Relaxed surfaces of ScSiSr (P4/nmm)

Miller indices refer to the conventional cell with roughly a = 4.4 Å, c = 7.5 Å. A slab's termination, or an adsorbate's site, needn't be the most stable one. Unless it was free, the lattice is the bulk crystal's, which may come from another functional.

A (001) slab (4 Sc, 4 Si and 4 Sr atoms), relaxed in PBEsol:
12
Lattice="4.6269 0 0 0 4.6269 0 0 0 27.925" pbc="T T F"
Sr 3.47 3.47 7.662
Si 1.157 1.157 8.788
Sc 3.47 1.157 10.262
Sc 1.157 3.47 10.262
Si 3.47 3.47 11.784
Sr 1.157 1.157 12.851
Sr 3.47 3.47 15.074
Si 1.157 1.157 16.141
Sc 3.47 1.157 17.663
Sc 1.157 3.47 17.663
Si 3.47 3.47 19.137
Sr 1.157 1.157 20.263
